Relaxed surfaces of Fe8SnSe18 (P21/c)

Miller indices refer to the conventional cell with roughly a = 26.9 Å, b = 5.8 Å, c = 6.0 Å, beta = 93.0°. A slab's termination, or an adsorbate's site, needn't be the most stable one. Unless it was free, the lattice is the bulk crystal's, which may come from another functional.

A (100) slab (16 Fe, 36 Se and 2 Sn atoms), relaxed in r2SCAN+rVV10 with the first 36 atoms held:
54
Lattice="5.7625 0 0 0 5.956 0 0 0 40.0004" pbc="T T F"
Se 5.009 0.906 12.902
Se 3.635 3.884 12.902
Fe 2.883 1.719 13.506
Fe 5.761 4.697 13.506
Se 0.752 2.533 14.115
Se 2.129 5.511 14.115
Se 3.633 1.748 15.754
Se 5.011 4.726 15.754
Fe 0 2.562 16.363
Fe 2.882 5.54 16.363
Se 0.753 0.398 16.971
Se 2.128 3.376 16.971
Se 5.01 2.587 18.609
Se 3.634 5.565 18.609
Fe 0 0.423 19.217
Fe 2.881 3.401 19.217
Se 2.128 1.237 19.825
Se 0.753 4.215 19.825
Se 5.01 0.447 21.463
Se 3.634 3.425 21.463
Fe 2.881 1.261 22.071
Fe 0 4.239 22.071
Se 0.753 2.076 22.68
Se 2.128 5.054 22.68
Se 3.634 1.286 24.318
Se 5.009 4.264 24.318
Fe 0 2.1 24.925
Fe 2.881 5.078 24.925
Se 2.129 2.915 25.534
Se 0.752 5.893 25.534
Se 5.011 2.129 27.173
Se 3.633 5.107 27.173
Fe 2.88 2.943 27.782
Fe 0.001 5.921 27.782
Se 2.128 0.778 28.387
Se 0.754 3.756 28.387
Sn 2.906 0.192 7.436
Sn 5.737 3.171 7.436
Se 0.364 0.517 8.242
Se 2.517 3.495 8.242
Se 3.616 0.076 10.109
Se 5.029 3.054 10.109
Fe 5.737 0.877 10.664
Fe 2.907 3.855 10.664
Se 2.109 1.696 11.25
Se 0.773 4.674 11.25
Se 3.601 2.996 29.958
Se 5.044 0.02 30.063
Fe 2.899 0.866 30.629
Fe 5.733 3.743 30.727
Se 2.129 4.645 31.231
Se 0.773 1.548 31.296
Se 4.643 3.614 32.777
Se 3.553 1.537 32.854

A (111) slab (48 Fe, 108 Se and 6 Sn atoms), relaxed in r2SCAN+rVV10:
162
Lattice="8.2874 0 0 3.542 27.3958 0 0 0 25.9503" pbc="T T F"
Se 4.922 13.24 7.147
Se 4.606 1.055 7.183
Se 4.448 7.952 7.256
Se 9.951 16.785 7.275
Se 9.813 23.459 7.296
Se 6.703 8.75 7.353
Se 3.616 24.651 7.394
Se 1.664 0.071 7.576
Se 3.356 3.77 7.564
Se 6.969 15.844 7.563
Se 8.682 19.491 7.572
Se 8.666 12.871 7.672
Se 5.999 4.952 8.167
Se 3.028 20.728 8.19
Se 1.48 8.602 8.269
Se 8.25 5.789 8.426
Sn 6.174 11.312 8.353
Fe 9.031 15.021 8.407
Se 5.26 21.618 8.437
Fe 5.317 2.817 8.501
Fe 4.969 15.182 8.53
Fe 10.64 18.591 8.534
Se 6.764 24.503 8.46
Fe 7.263 26.725 8.47
Fe 11.505 26.721 8.531
Fe 2.937 1.79 8.582
Fe 8.252 17.524 8.614
Se 7.292 1.501 9.236
Sn 1.675 11.14 9.168
Se 9.379 26.013 9.215
Fe 3.562 7.967 9.343
Se 2.888 14.349 9.256
Se 4.32 17.293 9.263
Fe 8.87 23.702 9.343
Fe 7.704 7.978 9.361
Fe 4.71 23.777 9.422
Se 2.993 5.572 9.487
Se 8.296 21.344 9.497
Se 1.2 2.748 9.581
Se 6.511 18.545 9.582
Se 4.113 10.197 9.788
Se 5.64 7.227 10.239
Se 7.58 10.078 10.34
Se 6.015 14.251 10.289
Se 10.94 23.008 10.279
Se 4.2 25.844 10.341
Fe 0.898 4.9 10.421
Fe 5.089 4.89 10.393
Fe 6.209 20.712 10.426
Fe 10.399 20.696 10.415
Se 8.228 15.478 10.513
Se 4.496 2.579 10.588
Se 9.804 18.39 10.617
Se 6.473 27.052 10.554
Se 7.128 4.135 11.285
Se 8.721 7.044 11.305
Se 4.151 19.943 11.297
Se 5.739 22.834 11.306
Fe 2.389 1.811 11.369
Fe 7.697 17.636 11.39
Fe 6.544 1.792 11.475
Se 2.627 8.171 11.541
Se 9.18 12.517 11.453
Fe 3.568 17.624 11.492
Se 7.96 23.998 11.535
Se 3.014 15.319 11.595
Se 9.537 26.888 11.629
Se 4.461 12.401 12.008
Se 0.34 1.039 12.295
Se 1.937 3.957 12.316
Se 5.652 16.857 12.302
Se 7.244 19.768 12.329
Fe 5.129 14.581 12.472
Fe 9.261 14.589 12.496
Fe 7.487 26.144 12.475
Fe 11.614 26.145 12.474
Se 4.175 5.129 12.576
Se 5.746 7.995 12.609
Se 9.483 20.951 12.591
Se 11.048 23.844 12.635
Sn 2.318 10.922 12.975
Sn 6.462 10.922 12.975
Se 7.178 13.848 13.341
Se 5.418 25.395 13.315
Se 3.441 0.892 13.359
Se 8.749 16.714 13.375
Fe 3.663 7.254 13.454
Fe 7.795 7.262 13.478
Fe 4.852 23.094 13.476
Fe 8.979 23.095 13.476
Se 5.68 2.075 13.621
Se 7.272 4.986 13.648
Se 2.7 17.886 13.634
Se 4.297 20.805 13.655
Se 8.463 9.442 13.942
Se 6.929 22.351 14.321
Se 1.622 6.524 14.355
Se 2.01 13.672 14.41
Se 8.506 25.242 14.415
Fe 1.068 4.219 14.458
Se 3.744 9.327 14.498
Fe 6.38 20.051 14.475
Fe 5.227 4.207 14.561
Se 4.203 14.799 14.646
Fe 10.535 20.032 14.582
Se 10.727 26.405 14.644
Se 0.485 1.9 14.653
Se 5.796 17.709 14.665
Se 3.12 3.454 15.333
Se 4.696 6.365 15.437
Se 8.428 19.264 15.362
Se 9.993 22.187 15.396
Fe 2.525 1.148 15.535
Fe 6.715 1.131 15.524
Fe 3.738 16.943 15.53
Se 5.344 11.765 15.61
Fe 7.835 16.953 15.558
Se 3.978 23.395 15.609
Se 6.909 7.593 15.662
Se 7.283 14.616 15.711
Se 5.526 26.231 15.671
Se 8.811 11.646 16.162
Se 6.413 3.299 16.368
Se 3.436 19.095 16.37
Se 4.628 0.499 16.454
Se 9.931 16.272 16.463
Fe 3.469 25.462 16.528
Fe 5.22 13.865 16.589
Fe 9.362 13.877 16.607
Fe 7.596 25.537 16.607
Se 8.604 4.55 16.687
Se 1.749 7.495 16.694
Se 5.632 20.343 16.714
Se 7.087 23.226 16.735
Sn 2.961 10.703 16.782
Fe 4.672 4.319 17.337
Fe 2.284 3.252 17.417
Fe 7.955 6.662 17.421
Fe 7.607 19.027 17.449
Fe 9.987 20.053 17.368
Fe 4.961 22.518 17.42
Se 7.664 0.225 17.514
Fe 3.892 6.823 17.544
Se 4.674 16.054 17.524
Fe 9.202 22.514 17.48
Se 9.701 24.736 17.49
Sn 6.75 10.532 17.598
Se 3.156 13.241 17.681
Se 1.609 1.115 17.76
Se 6.925 16.891 17.784
Se 4.258 8.972 18.278
Se 4.242 2.352 18.379
Se 5.955 5.999 18.387
Se 9.568 18.074 18.386
Se 2.973 21.772 18.374
Se 6.221 13.093 18.597
Se 4.563 24.588 18.556
Se 2.973 5.058 18.676
Se 8.476 13.892 18.695
Se 6.653 25.78 18.654
Se 8.002 8.603 18.803
Se 8.318 20.788 18.768

A (211) slab (48 Fe, 108 Se and 6 Sn atoms), relaxed in r2SCAN+rVV10:
162
Lattice="8.2874 0 0 -0.7386 28.385 0 0 0 25.9492" pbc="T T F"
Se -0.346 16.086 6.997
Se 2.615 23.069 6.956
Se 0.621 12.8 7.165
Se -0.367 21.981 7.189
Se 1.242 18.882 7.498
Se 0.235 8.292 7.638
Se 2.616 8.672 7.565
Se 4.57 12.573 7.671
Se 2.825 15.708 7.848
Se 1.342 25.692 7.81
Se 1.859 4.33 7.894
Fe 1.733 21.133 7.924
Fe 5.953 21.227 8.061
Se 3.075 1.632 8.25
Se 3.935 5.569 8.151
Fe 7.496 17.864 8.306
Sn 2.392 11.379 8.436
Fe 3.229 17.948 8.35
Fe 0.924 23.543 8.424
Se 3.856 20.246 8.452
Fe 3.278 24.632 8.546
Se 5.35 2.408 8.559
Se 5.75 8.267 8.603
Fe 0.607 14.737 8.628
Se 4.018 26.779 8.585
Sn 6.731 11.089 8.707
Fe 4.804 14.743 8.745
Se 5.347 17.039 8.909
Se 6.958 5.069 9.022
Se 6.252 27.586 9.038
Se 5.271 23.138 9.081
Se 6.878 13.918 9.381
Se 0.192 2.097 9.461
Fe 7.73 7.134 9.45
Fe 3.583 7.637 9.474
Se 6.927 19.858 9.547
Se 7.491 24.301 9.613
Fe 4.946 4.363 9.991
Fe 0.822 4.536 9.961
Se 0.191 16.665 9.968
Se 0.94 21.023 10.016
Se 0.998 27.139 9.999
Se 1.541 6.732 10.2
Fe 2.305 1.228 10.331
Se 1.672 13.49 10.308
Fe 6.434 1.167 10.384
Se 2.426 17.837 10.444
Se 3.257 9.655 10.516
Se 2.492 23.96 10.553
Se 2.853 3.495 10.71
Se 3.915 14.6 10.806
Fe 3.082 26.277 10.796
Fe 7.191 26.291 10.807
Se 4.366 0.245 11.041
Se 3.995 20.679 11.045
Se 4.534 6.312 11.235
Se 5.199 11.353 11.152
Fe 0.386 23.018 11.181
Fe 4.548 22.993 11.302
Se 5.503 17.455 11.451
Se 5.126 25.365 11.519
Se 5.963 3.075 11.638
Se 6.838 7.342 11.563
Fe 1.946 19.77 11.727
Fe 6.062 19.753 11.723
Se 0.134 11.02 11.84
Se 6.984 14.224 11.846
Se 6.625 22.068 11.962
Se 6.73 28.261 12.036
Se -0.1 4.245 12.105
Fe 3.438 16.514 12.118
Fe 7.565 16.528 12.133
Se -0.133 18.842 12.424
Se 1.395 0.993 12.494
Fe 4.874 13.249 12.526
Fe 0.764 13.263 12.5
Se -0.053 24.987 12.492
Se 1.555 7.034 12.727
Se 1.361 15.595 12.791
Sn 2.181 9.733 12.975
Sn 6.325 9.733 12.975
Se 1.441 21.73 12.978
Se 2.184 26.121 12.971
Se 3.002 3.872 13.158
Se 2.808 12.432 13.222
Fe 3.599 6.203 13.45
Fe 7.776 6.217 13.423
Se 4.496 0.625 13.525
Se 2.968 18.473 13.455
Se 3.677 22.865 13.457
Fe 5.085 2.938 13.816
Fe 0.925 2.952 13.832
Se 4.462 15.222 13.844
Se 5.181 19.59 13.913
Se 5.287 25.783 13.987
Se 5.666 5.242 14.103
Se 4.229 8.447 14.109
Fe 1.678 28.082 14.222
Fe 5.85 28.098 14.226
Se 6.688 16.392 14.311
Se 5.813 12.124 14.386
Se 6.785 22.486 14.43
Se 7.148 2.011 14.498
Fe 7.364 24.858 14.648
Se -0.171 13.154 14.714
Se 7.451 8.113 14.797
Fe 3.239 24.833 14.768
Se -0.003 19.221 14.908
Se -0.371 27.173 14.904
Se 0.448 4.866 15.143
Fe 4.72 21.56 15.142
Se 1.51 15.971 15.239
Fe 0.542 21.574 15.153
Se 1.106 9.811 15.433
Se 1.132 23.891 15.396
Se 1.937 1.629 15.506
Se 2.691 5.976 15.641
Fe 2.058 18.238 15.619
Fe 6.216 18.299 15.565
Se 2.822 12.734 15.749
Se 2.626 20.712 15.95
Se 2.684 26.828 15.933
Se 4.172 2.801 15.981
Fe 3.541 14.93 15.989
Fe 7.704 15.103 15.959
Se 4.421 23.55 16.336
Se 4.985 27.993 16.403
Fe 0.779 11.829 16.476
Fe 4.92 12.332 16.499
Se 4.171 17.369 16.488
Se 5.773 5.548 16.569
Se 5.693 14.397 16.927
Se 5.66 20.265 16.911
Se 6.64 24.713 16.869
Se 7.303 2.427 17.04
Fe 7.846 4.723 17.204
Sn 5.919 8.378 17.242
Fe 3.756 4.729 17.321
Se 6.9 11.199 17.347
Se 7.301 17.058 17.391
Se -0.393 21.072 17.364
Fe 0.346 23.219 17.404
Sn 1.971 8.088 17.514
Fe 2.7 24.308 17.525
Se -0.232 27.605 17.497
Fe 1.134 1.518 17.599
Fe 5.155 1.602 17.643
Se 1.288 17.834 17.699
Se 0.428 13.897 17.798
Fe 5.959 26.624 17.888
Fe 1.892 26.718 18.025
Se 1.538 3.759 18.101
Se 2.504 15.136 18.056
Se 2.283 22.159 18.139
Se 8.08 6.893 18.278
Se 4.128 11.174 18.311
Se 1.747 10.794 18.384
Se 3.121 0.584 18.451
Se 3.742 6.666 18.784
Se 3.991 25.87 18.761
Se 4.709 3.38 18.952
Se 1.009 24.782 18.993

A (010) slab (32 Fe, 72 Se and 4 Sn atoms), relaxed in r2SCAN+rVV10 with the first 54 atoms held:
108
Lattice="5.956 0 0 -0.6469 27.0083 0 0 0 24.4415" pbc="T T F"
Se 5.7 2.035 10.027
Se 3.562 4.89 10.028
Se 1.425 7.743 10.026
Se 5.236 10.601 10.038
Se 1.688 17.62 10.021
Se -0.445 20.479 10.028
Se 3.376 23.335 10.027
Se 1.237 26.189 10.027
Se 3.352 14.792 10.315
Fe 1.908 1.427 10.78
Fe 5.725 4.281 10.78
Fe 3.59 7.138 10.779
Fe 1.433 9.991 10.768
Sn -0.323 13.504 10.78
Fe 3.876 17.018 10.793
Fe 1.719 19.87 10.781
Fe -0.416 22.728 10.781
Fe 3.401 25.581 10.78
Se 1.958 12.216 11.245
Se 4.072 0.819 11.533
Se 1.933 3.673 11.533
Se 5.754 6.529 11.532
Se 3.621 9.388 11.539
Se 0.073 16.407 11.522
Se 3.884 19.266 11.534
Se 1.748 22.118 11.532
Se -0.391 24.973 11.533
Se 1.094 0.819 12.909
Se 4.911 3.673 12.908
Se 2.776 6.529 12.909
Se 0.643 9.388 12.903
Se 3.051 16.407 12.919
Se 0.906 19.266 12.908
Se 4.726 22.118 12.909
Se 2.587 24.973 12.908
Se 4.936 12.216 13.197
Fe 0.898 17.018 13.649
Fe 4.886 1.427 13.662
Fe 2.747 4.281 13.662
Fe 0.612 7.138 13.663
Fe 4.411 9.991 13.674
Sn 2.655 13.504 13.661
Fe 4.697 19.87 13.66
Fe 2.562 22.728 13.661
Fe 0.423 25.581 13.661
Se 0.374 14.792 14.126
Se 2.722 2.035 14.414
Se 0.583 4.89 14.413
Se 4.403 7.743 14.415
Se 2.258 10.601 14.404
Se 4.666 17.62 14.42
Se 2.533 20.479 14.413
Se 0.398 23.335 14.415
Se 4.215 26.189 14.414
Se 4.644 12.033 6.871
Se 3.029 16.531 7.027
Se 1.063 0.796 7.127
Se 4.879 3.657 7.128
Se 2.731 6.517 7.134
Se 0.622 9.371 7.116
Se 0.852 19.199 7.124
Se 4.694 22.076 7.134
Se 2.558 24.945 7.125
Sn 2.947 13.893 7.81
Fe 4.934 1.465 8
Fe 2.793 4.327 8.001
Fe 0.634 7.18 8.004
Fe 4.429 10.113 8.013
Fe 0.941 16.997 7.999
Fe 4.74 19.88 8.002
Fe 2.611 22.756 8.001
Fe 0.471 25.615 7.999
Se 0.446 14.748 8.124
Se 2.724 2.041 8.615
Se 0.581 4.9 8.619
Se 4.39 7.793 8.602
Se 2.199 10.639 8.585
Se 4.67 17.598 8.634
Se 2.526 20.471 8.61
Se 0.4 23.333 8.616
Se 4.217 26.192 8.615
Se 5.702 2.041 15.827
Se 3.559 4.9 15.823
Se 1.412 7.793 15.839
Se 1.692 17.598 15.808
Se -0.452 20.471 15.831
Se 3.378 23.333 15.826
Se 1.239 26.192 15.827
Se 5.177 10.639 15.857
Se 3.424 14.748 16.317
Fe 1.956 1.465 16.442
Fe 5.771 4.327 16.44
Fe 3.612 7.18 16.438
Fe 1.451 10.113 16.429
Fe 3.919 16.997 16.443
Fe 1.762 19.88 16.439
Fe -0.367 22.756 16.44
Fe 3.449 25.615 16.442
Sn -0.031 13.893 16.632
Se 4.041 0.796 17.315
Se 1.901 3.657 17.314
Se 5.709 6.517 17.308
Se 3.6 9.371 17.325
Se 3.83 19.199 17.318
Se 1.716 22.076 17.307
Se -0.42 24.945 17.316
Se 0.051 16.531 17.415
Se 1.666 12.033 17.57

A (21-1) slab (48 Fe, 108 Se and 6 Sn atoms), relaxed in r2SCAN+rVV10 with the first 72 atoms held:
162
Lattice="8.2874 0 0 -0.1913 28.1213 0 0 0 28.0782" pbc="T T F"
Se 6.761 22.316 11.496
Se 4.177 6.114 11.597
Se 6.799 7.812 11.567
Se 8.151 13.749 11.623
Se 5.009 16.493 11.836
Se 4.545 21.137 11.787
Fe 0.928 18.823 11.879
Fe 5.054 18.828 11.896
Se 5.59 2.001 12.033
Se 2.971 0.306 12.067
Fe 3.316 11.601 12.205
Fe 7.442 11.606 12.222
Se 3.825 9.292 12.314
Se 3.361 13.935 12.264
Se 0.219 16.679 12.478
Se 1.571 22.617 12.534
Se 4.193 24.315 12.504
Se 1.609 8.113 12.605
Fe 2.111 5.797 12.692
Fe 6.254 5.797 12.693
Se 2.617 3.485 12.782
Se 2.983 18.507 12.983
Se 0.4 2.303 13.073
Fe 0.714 28.111 13.162
Fe 4.858 28.111 13.162
Se 1.264 11.297 13.318
Se 1.22 25.798 13.252
Se 6.921 9.593 13.354
Se 7.291 24.616 13.542
Fe 3.651 22.301 13.629
Fe 7.792 22.301 13.631
Se 0.011 19.981 13.712
Se 5.714 3.787 13.821
Se 0.046 5.482 13.787
Sn 2.181 15.791 14.039
Sn 6.325 15.791 14.039
Se 6.094 18.805 14.008
Se 6.556 12.777 14.07
Se 4.317 26.1 14.291
Se 6.937 27.795 14.257
Fe 0.712 9.281 14.449
Fe 4.858 9.281 14.447
Se 4.352 11.601 14.366
Se 5.36 6.966 14.536
Se 5.73 21.989 14.724
Se 3.143 5.784 14.827
Se 3.099 20.285 14.76
Fe 3.649 3.471 14.916
Fe 7.792 3.471 14.916
Se 4.154 1.158 15.006
Se 1.38 13.075 15.095
Se 1.746 28.097 15.296
Fe 2.252 25.785 15.386
Fe 6.396 25.785 15.386
Se 2.792 8.965 15.544
Se 2.754 23.469 15.473
Se 0.17 7.267 15.574
Se 4.144 14.903 15.6
Se 1.002 17.647 15.814
Se 0.538 22.29 15.764
Fe 1.047 19.981 15.874
Fe 5.208 19.976 15.856
Se 7.251 1.459 16.045
Se 1.584 3.155 16.011
Fe 3.435 12.759 16.199
Fe 7.596 12.754 16.182
Se 7.641 15.089 16.242
Se 8.106 10.445 16.291
Se 4.499 17.833 16.455
Se 5.852 23.77 16.512
Se 0.186 25.468 16.481
Se 5.89 9.266 16.582
Se 4.291 11.492 6.704
Se 6.634 11.322 6.795
Se 1.243 10.525 7.259
Se 8.249 4.765 7.771
Se 7.813 7.852 8.264
Se 7.02 26.949 8.264
Fe 7.557 10.081 8.423
Fe 3.215 10.423 8.378
Se 5.614 6.838 8.633
Se 5.642 21.325 8.671
Se 6.633 2.224 8.758
Fe 1.855 4.568 8.916
Fe 6.268 4.587 8.889
Se 4.495 1.102 9.079
Se 5.209 24.595 9.243
Se 2.672 8.358 9.279
Fe 4.898 26.965 9.337
Se 5.346 9.987 9.372
Se 3.045 23.47 9.499
Fe 0.512 26.619 9.541
Se 4 18.796 9.66
Se 1.437 2.544 9.795
Se 4.068 4.314 9.763
Fe 7.537 21.11 9.807
Fe 3.655 21.204 9.754
Se 1.842 17.794 9.938
Se 2.415 11.633 10.082
Sn 1.947 14.533 10.051
Sn 6.001 14.52 10.123
Se -0.022 24.561 10.202
Se 2.727 26.683 10.219
Fe 0.51 8.201 10.371
Fe 4.735 8.073 10.502
Se 0.127 10.52 10.457
Se 1.106 5.842 10.588
Se 7.108 19.085 10.719
Se 1.463 20.868 10.67
Fe 3.491 2.302 10.931
Fe 7.651 2.305 10.941
Se 7.167 4.594 10.922
Se 5.416 11.871 11.117
Se 7.994 28.067 11.086
Fe 2.057 24.692 11.33
Fe 6.227 24.604 11.432
Se 5.784 26.903 11.396
Fe 6.423 6.978 16.646
Se 6.866 4.679 16.682
Fe 2.306 6.89 16.748
Se 4.657 3.515 16.992
Se 7.234 19.711 16.961
Fe 1.063 1.159 17.147
Fe 5.19 1.156 17.137
Se 5.483 26.988 17.156
Se 2.9 10.714 17.409
Se 5.543 12.497 17.359
Se 3.257 25.74 17.49
Se 4.236 21.062 17.622
Fe 7.916 23.509 17.576
Fe 3.853 23.382 17.707
Se 1.636 4.899 17.859
Se 4.385 7.021 17.876
Sn 2.416 17.049 18.027
Sn 6.649 17.062 17.955
Se 1.948 19.949 17.996
Se 2.521 13.788 18.14
Se 3.117 0.917 18.283
Fe 0.708 10.378 18.324
Fe 5.113 10.472 18.271
Se 0.295 27.268 18.316
Se 0.363 12.786 18.418
Fe 3.851 4.963 18.537
Se 1.318 8.112 18.58
Fe 7.753 4.617 18.741
Se 7.304 21.595 18.706
Se 7.441 6.987 18.835
Se 1.691 23.224 18.799
Se 0.059 2.358 18.999
Fe 2.508 27.014 19.162
Fe 6.382 26.995 19.189
Se 6.208 1.236 19.32
Se 7.008 10.257 19.408
Se 7.037 24.744 19.445
Fe 1.147 21.159 19.7
Fe 5.094 21.501 19.655
Se 5.631 4.633 19.814
Se 4.838 23.73 19.814
Se 4.401 26.817 20.307
Se 3.12 21.057 20.819
Se 6.016 20.26 21.283
Se 0.072 20.09 21.375

A (20-1) slab (32 Fe, 72 Se and 4 Sn atoms), relaxed in r2SCAN+rVV10 with the first 41 atoms held:
108
Lattice="5.7625 0 0 0 29.2635 0 0 0 25.8182" pbc="T T F"
Se 0.742 16.317 10.912
Se 3.634 26.94 10.855
Fe 2.881 23.109 11.048
Se 5.01 0.634 11.18
Se 2.128 19.276 11.244
Fe 0 26.065 11.372
Se 3.633 3.592 11.505
Se 0.752 22.233 11.565
Fe 2.881 29.023 11.697
Se 5.009 6.548 11.826
Se 2.128 25.19 11.89
Fe 0 2.715 12.022
Se 3.623 9.507 12.158
Se 0.753 28.148 12.214
Fe 2.883 5.677 12.344
Se 2.128 1.842 12.539
Se 3.64 16.912 12.637
Fe 5.75 8.626 12.684
Se 5.298 13.796 12.762
Se 0.752 4.802 12.86
Sn 2.881 12.339 12.909
Se 5.011 19.876 12.958
Se 0.465 10.882 13.057
Fe 0.013 16.052 13.134
Se 2.122 7.766 13.181
Se 3.634 22.836 13.279
Fe 2.88 19.001 13.474
Se 5.01 25.794 13.604
Se 2.139 15.171 13.661
Fe 0 21.962 13.796
Se 3.634 28.751 13.929
Se 0.754 18.13 13.992
Fe 2.881 24.919 14.121
Se 5.011 2.445 14.253
Se 2.129 21.086 14.314
Fe 0 27.876 14.446
Se 3.635 5.402 14.575
Se 0.753 24.044 14.638
Fe 2.882 1.569 14.77
Se 5.02 8.361 14.906
Se 2.128 27.001 14.963
Se 3.589 19.366 7.268
Se 5.159 16.21 7.503
Se 4.961 22.326 7.547
Se 3.648 25.272 7.845
Fe 5.624 18.425 7.944
Se 2.04 17.64 8.069
Fe 2.936 21.385 8.166
Se 4.982 28.22 8.162
Se 0.743 20.561 8.432
Se 3.656 1.908 8.485
Fe 5.673 24.32 8.465
Se 4.986 4.865 8.809
Se 2.095 23.507 8.753
Fe 2.948 27.259 8.764
Fe 5.689 0.943 9.086
Se 3.657 7.825 9.147
Se 3.616 15.286 9.094
Se 0.761 26.447 9.073
Se 2.114 0.13 9.397
Fe 2.953 3.894 9.411
Se 4.981 10.721 9.408
Se 0.765 3.083 9.72
Fe 5.696 6.85 9.735
Se 2.118 6.043 10.045
Se 4.968 18.124 10.007
Fe 2.965 9.825 10.054
Se 2.435 12.182 10.198
Sn 5.584 13.447 10.161
Se 0.777 9.011 10.344
Se 3.645 21.061 10.252
Fe 2.865 17.201 10.38
Se 4.992 24.017 10.567
Fe 5.757 20.161 10.74
Fe 0 4.54 15.131
Se 0.77 0.657 15.253
Fe 2.907 7.455 15.395
Se 4.991 15.709 15.477
Se 2.112 3.613 15.574
Sn 0.078 11.155 15.697
Se 3.34 12.677 15.66
Se 0.795 6.628 15.842
Fe 2.797 14.922 15.758
Se 3.642 18.659 15.776
Fe 0.061 17.859 16.091
Se 4.997 21.605 16.099
Se 2.422 9.651 16.175
Se 0.782 13.969 16.372
Fe 2.811 20.8 16.41
Se 3.647 24.547 16.421
Se 2.098 16.9 16.687
Fe 0.071 23.74 16.733
Se 4.996 27.483 16.743
Se 0.776 19.836 17.013
Se 3.649 1.151 17.059
Fe 2.811 26.678 17.053
Se 2.103 22.779 17.336
Fe 0.077 0.342 17.351
Se 4.97 4.05 17.411
Se 3.637 6.97 17.609
Fe 2.796 3.273 17.669
Se 0.778 25.719 17.659
Fe 0.049 6.158 17.864
Se 2.105 28.654 17.974
Se 0.784 2.311 18.287
Se 2.085 5.273 18.553
Sn 2.792 9.287 18.84
Se 0.38 8.148 18.972

A (10-1) slab (32 Fe, 72 Se and 4 Sn atoms), relaxed in r2SCAN+rVV10 with the first 41 atoms held:
108
Lattice="5.7625 0 0 0 27.5252 0 0 0 26.3098" pbc="T T F"
Fe 2.883 6.547 11.009
Se 3.634 25.936 11.148
Fe 0 3.581 11.285
Se 2.122 8.762 11.413
Se 5.009 22.973 11.421
Fe 2.881 0.62 11.558
Se 0.752 5.793 11.69
Se 3.633 20.009 11.698
Fe 0 25.182 11.83
Se 2.128 2.828 11.967
Se 5.004 17.04 11.975
Fe 2.881 22.221 12.102
Se 0.753 27.391 12.239
Fe 0.001 19.254 12.378
Se 2.128 24.428 12.512
Fe 2.869 16.297 12.634
Se 3.346 14.012 12.719
Se 0.752 21.465 12.784
Se 5.02 9.689 12.984
Se 2.128 18.504 13.06
Sn 0 12.614 13.155
Se 3.635 6.723 13.25
Se 0.742 15.539 13.326
Se 5.011 3.762 13.526
Se 2.416 11.216 13.59
Fe 2.894 8.931 13.676
Se 3.634 0.799 13.798
Fe 5.761 5.973 13.931
Se 5.01 25.362 14.071
Fe 2.882 3.007 14.207
Se 0.759 8.187 14.335
Se 3.634 22.399 14.343
Fe 0 0.045 14.48
Se 2.129 5.219 14.612
Se 5.011 19.434 14.62
Fe 2.881 24.608 14.752
Se 0.753 2.254 14.889
Se 3.64 16.466 14.897
Fe 0 21.646 15.024
Se 2.128 26.817 15.161
Fe 2.88 18.68 15.3
Se 4.701 11.244 7.164
Se 3.665 8.029 7.459
Se 4.986 5.069 7.74
Se 2.664 12.407 7.743
Se 3.66 2.106 8.006
Fe 2.893 10.083 8.01
Fe 5.692 7.198 8.27
Se 4.985 26.671 8.268
Se 0.747 9.439 8.437
Fe 2.958 4.235 8.525
Se 3.664 23.708 8.524
Se 2.113 6.457 8.689
Fe 5.685 1.275 8.791
Se 4.996 20.754 8.798
Se 0.769 3.494 8.966
Fe 2.953 25.835 9.037
Se 5.532 14.926 9.116
Se 3.686 17.781 9.119
Se 2.112 0.534 9.238
Fe 5.697 22.884 9.307
Se 0.768 25.101 9.5
Fe 2.974 19.935 9.584
Se 2.124 22.15 9.765
Fe 0.017 17.056 9.909
Se 0.805 19.228 10.031
Se 3.579 10.275 10.124
Sn 3.727 13.351 10.126
Se 4.987 7.35 10.371
Se 2.199 16.228 10.352
Se 3.652 4.381 10.638
Se 0.426 11.874 10.636
Fe 5.711 9.538 10.741
Se 4.991 1.411 10.908
Se 0.771 23.82 15.403
Fe 0.009 15.712 15.554
Se 5.311 13.401 15.656
Se 2.112 20.852 15.673
Se 3.653 9.018 15.935
Se 0.774 17.871 15.941
Se 4.997 6.08 16.249
Sn 2.925 11.793 16.159
Se 2.135 14.863 16.205
Se 3.645 3.125 16.537
Fe 0.054 8.282 16.465
Fe 2.81 5.359 16.731
Se 4.998 0.158 16.807
Se 0.499 10.594 16.819
Fe 0.072 2.387 17.005
Se 3.652 24.716 17.071
Se 2.104 7.512 17.24
Se 4.993 21.749 17.34
Fe 2.812 26.945 17.275
Se 0.777 4.529 17.513
Fe 0.078 23.972 17.523
Se 3.65 18.787 17.607
Se 2.105 1.556 17.783
Fe 2.803 21.007 17.791
Se 4.965 15.814 17.871
Se 0.779 26.107 18.042
Fe 0.069 18.04 18.06
Fe 2.784 15.073 18.35
Se 2.105 23.141 18.304
Se 0.776 20.174 18.572
Se 3.324 12.731 18.691
Se 2.108 17.213 18.815
Se 0.742 14.403 19.196
Sn 0.086 11.751 19.25
